Relaxed crystal structures

K2NaGaSb2 (Ibam), relaxed in r2SCAN+rVV10:
{"group": "Ibam", "cell": {"a": 7.019, "b": 15.563, "c": 7.017}, "sites": [["Ga", "4a", 0, 0, 0.25], ["Na", "4b", 0.5, 0, 0.25], ["Sb", "8j", 0.2064, 0.0992, 0], ["K", "8j", 0.2368, 0.3309, 0]]}

Ga2Al4Sb3As3 (I-42d), relaxed in r2SCAN+rVV10:
{"group": "I-42d", "cell": {"a": 5.905, "c": 35.271}, "sites": [["As", "4a", 0, 0, 0], ["As", "8c", 0, 0, 0.3336], ["Sb", "4b", 0, 0, 0.5], ["Sb", "8c", 0, 0, 0.1667], ["Ga", "8d", 0.2735, 0.25, 0.125], ["Al", "16e", 0.7494, 0.223, 0.0418]]}

Ga2Al4Sb3As3 (C2), relaxed in r2SCAN+rVV10:
{"group": "C2", "cell": {"a": 13.16, "b": 5.891, "c": 8.349, "beta": 108.43}, "sites": [["As", "2a", 0, 0, 0], ["As", "4c", 0.3314, 0.0008, 0.1552], ["Sb", "4c", 0.1657, 0.4983, 0.3261], ["Sb", "2b", 0, -0.0044, 0.5], ["Al", "4c", 0.9913, 0.2489, 0.2322], ["Al", "4c", 0.166, 0.7688, 0.0732], ["Ga", "4c", 0.832, 0.7281, 0.4041]]}

Ga3Al6Sb5As4 (C2), relaxed in r2SCAN+rVV10:
{"group": "C2", "cell": {"a": 13.218, "b": 5.919, "c": 12.574, "beta": 108.27}, "sites": [["Sb", "2a", 0, 0, 0], ["Sb", "4c", 0.8345, 0.5018, 0.1149], ["As", "4c", 0.6666, 0.0021, 0.2256], ["As", "4c", 0.5009, 0.5038, 0.3346], ["Sb", "4c", 0.3331, 0.002, 0.4433], ["Ga", "4c", 0.1671, 0.7344, 0.0632], ["Al", "4c", 0.0087, 0.2517, 0.1788], ["Al", "4c", 0.8342, 0.7828, 0.2788], ["Al", "4c", 0.6577, 0.2518, 0.3792], ["Ga", "2b", 0, 0.2316, 0.5]]}

Ga2Al4Sb3As3 (C2), relaxed in r2SCAN+rVV10:
{"group": "C2", "cell": {"a": 13.161, "b": 5.904, "c": 16.667, "beta": 108.22}, "sites": [["As", "4c", 0.6663, 0.7498, 0.0417], ["Sb", "4c", 0.5, 0.2512, 0.1249], ["Sb", "4c", 0.3335, 0.7503, 0.2085], ["As", "4c", 0.1662, 0.25, 0.2916], ["As", "4c", -0.0001, 0.7517, 0.3749], ["Sb", "4c", 0.8335, 0.2502, 0.4586], ["Ga", "2a", 0, 0.0243, 0], ["Al", "4c", 0.8245, 0.4999, 0.0744], ["Al", "4c", 0.6667, 0.9734, 0.1667], ["Ga", "4c", 0.5077, 0.5008, 0.2579], ["Al", "4c", 0.3335, 0.0273, 0.3336], ["Al", "4c", 0.1574, 0.5007, 0.4076], ["Ga", "2b", 0, 0.9773, 0.5]]}

CsGa2Al2Sb3Te2 (P-4m2), relaxed in r2SCAN+rVV10:
{"group": "P-4m2", "cell": {"a": 4.316, "c": 17.036}, "sites": [["Sb", "1a", 0, 0, 0], ["Ga", "2g", 0, 0.5, 0.0894], ["Sb", "2f", 0.5, 0.5, 0.1792], ["Al", "2g", 0, 0.5, 0.7305], ["Te", "2e", 0, 0, 0.3608], ["Cs", "1c", 0.5, 0.5, 0.5]]}

Ga5Al10Sb8As7 (C2), relaxed in r2SCAN+rVV10:
{"group": "C2", "cell": {"a": 13.202, "b": 5.918, "c": 20.884, "beta": 108.27}, "sites": [["As", "2a", 0, 0, 0], ["Sb", "4c", 0.8346, 0.4997, 0.0694], ["Sb", "4c", 0.6669, 0.0025, 0.1352], ["As", "4c", 0.5017, 0.5017, 0.2008], ["As", "4c", 0.3335, 0.002, 0.2672], ["Sb", "4c", 0.1669, 0.5022, 0.3343], ["Sb", "4c", 0.0004, 0.0028, 0.4002], ["As", "4c", 0.8338, 0.5015, 0.4668], ["Ga", "4c", 0.1588, 0.7588, 0.031], ["Al", "4c", 0.0002, 0.2242, 0.1002], ["Al", "4c", 0.8433, 0.7548, 0.175], ["Ga", "4c", 0.6674, 0.2749, 0.2348], ["Al", "4c", 0.4915, 0.7532, 0.2931], ["Al", "4c", 0.3338, 0.2256, 0.3671], ["Al", "4c", 0.1757, 0.7529, 0.4409], ["Ga", "2b", 0, 0.2755, 0.5]]}

Ga2Al3Sb3Te3 (P1), relaxed in r2SCAN+rVV10:
{"group": "P1", "cell": {"a": 7.396, "b": 6.029, "c": 8.54, "alpha": 89.77, "beta": 106.97, "gamma": 66.08}, "sites": [["Te", "1a", 0, 0, 0], ["Te", "1a", 0.6348, 0.6812, 0.1544], ["Te", "1a", 0.3196, 0.3632, 0.8421], ["Sb", "1a", 0.3198, 0.3776, 0.2879], ["Sb", "1a", -0.0121, 0.0045, 0.4911], ["Sb", "1a", 0.6494, 0.6779, 0.659], ["Al", "1a", -0.004, 0.277, 0.2471], ["Ga", "1a", 0.6353, 0.9509, 0.4076], ["Ga", "1a", 0.3191, 0.5727, 0.56], ["Al", "1a", -0.0099, 0.2598, 0.7424], ["Al", "1a", 0.6512, 0.936, 0.9102]]}

Ga3Al6Sb5As4 (Imm2), relaxed in r2SCAN+rVV10:
{"group": "Imm2", "cell": {"a": 4.194, "b": 4.195, "c": 53.064}, "sites": [["Sb", "2a", 0, 0, 0], ["Ga", "2b", 0, 0.5, 0.0294], ["Sb", "2a", 0, 0, 0.5589], ["Ga", "2b", 0, 0.5, 0.5883], ["Sb", "2a", 0, 0, 0.1177], ["Ga", "2b", 0, 0.5, 0.1471], ["Sb", "2a", 0, 0, 0.6767], ["Al", "2b", 0, 0.5, 0.7066], ["Sb", "2a", 0, 0, 0.2366], ["Al", "2b", 0, 0.5, 0.2665], ["As", "2a", 0, 0, 0.7921], ["Al", "2b", 0, 0.5, 0.8176], ["As", "2a", 0, 0, 0.3429], ["Al", "2b", 0, 0.5, 0.3683], ["As", "2a", 0, 0, 0.8937], ["Al", "2b", 0, 0.5, 0.9191], ["As", "2a", 0, 0, 0.4445], ["Al", "2b", 0, 0.5, 0.4701]]}

Ga3Al6Sb5As4 (Imm2), relaxed in r2SCAN+rVV10:
{"group": "Imm2", "cell": {"a": 37.806, "b": 4.186, "c": 5.898}, "sites": [["Sb", "2a", 0, 0, 0], ["Ga", "2b", 0, 0.5, 0.2586], ["Sb", "4c", 0.5586, 0, -0.0025], ["Ga", "4c", 0.0579, 0, 0.7582], ["Sb", "4c", 0.117, 0, -0.0076], ["Al", "4c", 0.6185, 0, 0.7604], ["As", "4c", 0.6728, 0, -0.0079], ["Al", "4c", 0.1736, 0, 0.7265], ["As", "4c", 0.2246, 0, -0.0103], ["Al", "4c", 0.7238, 0, 0.7293]]}
